Relaxed point defects in GaN (P63mc)

Each is one defect in a periodic cell, named by the atoms that it adds and removes. Nearby atoms may have rearranged, and its site needn't be the most stable one. Unless it was free, the lattice is the bulk crystal's, which may come from another functional.

One interstitial Be atom (BeGa36N36), relaxed in r2SCAN with the lattice free:
73
Lattice="4.7759 8.2721 0 4.7759 -8.2721 0 0 0 -10.4976" pbc="T T T"
Ga 3.18 1.834 -10.484
Ga 6.375 1.834 -10.484
Ga 4.777 4.601 -10.484
N 4.777 -6.337 -8.671
N 1.678 -0.969 -8.671
N 7.877 -0.969 -8.671
N 3.184 -3.678 -8.536
N 6.37 -3.678 -8.536
N 4.777 -0.919 -8.536
N 3.153 1.818 -8.511
N 6.402 1.818 -8.511
N 4.777 4.632 -8.511
Ga 1.477 0.851 -7.97
Ga 8.078 0.851 -7.97
Ga 4.777 6.567 -7.97
Ga 4.777 -4.587 -7.918
Ga 3.194 -1.844 -7.918
Ga 6.361 -1.844 -7.918
Ga 4.777 0.918 -7.894
Ga 3.186 3.675 -7.894
Ga 6.369 3.675 -7.894
Be 0.002 -0.001 -6.365
N 4.777 -4.576 -5.93
N 3.203 -1.85 -5.93
N 6.352 -1.85 -5.93
N 4.777 0.918 -5.918
N 3.185 3.676 -5.918
N 6.37 3.676 -5.918
N 1.501 0.865 -5.841
N 8.054 0.865 -5.841
N 4.777 6.539 -5.841
Ga 3.182 -3.679 -5.267
Ga 6.373 -3.679 -5.267
Ga 4.777 -0.917 -5.267
Ga 3.177 1.832 -5.259
Ga 6.378 1.832 -5.259
Ga 4.777 4.605 -5.259
Ga 4.777 -6.302 -5.126
Ga 1.709 -0.987 -5.126
Ga 7.846 -0.987 -5.126
N 3.181 -3.68 -3.307
N 6.374 -3.68 -3.307
N 4.777 -0.915 -3.307
N 3.191 1.84 -3.294
N 6.364 1.84 -3.294
N 4.777 4.588 -3.294
N 4.777 -6.413 -3.222
N 1.613 -0.931 -3.222
N 7.942 -0.931 -3.222
Ga 4.777 -4.56 -2.617
Ga 3.218 -1.858 -2.617
Ga 6.337 -1.858 -2.617
Ga 1.612 0.929 -2.623
Ga 4.777 0.92 -2.622
Ga 7.942 0.929 -2.623
Ga 3.188 3.674 -2.622
Ga 6.367 3.674 -2.622
Ga 4.777 6.411 -2.623
N 4.777 -4.562 -0.689
N 3.215 -1.857 -0.689
N 6.339 -1.857 -0.689
N 1.603 0.923 -0.684
N 4.777 0.92 -0.654
N 7.952 0.923 -0.684
N 3.187 3.674 -0.654
N 6.367 3.674 -0.654
N 4.777 6.422 -0.684
Ga 4.777 -6.407 -0.087
Ga 1.618 -0.934 -0.087
Ga 7.937 -0.934 -0.087
Ga 3.186 -3.678 -0.002
Ga 6.369 -3.678 -0.002
Ga 4.777 -0.92 -0.002
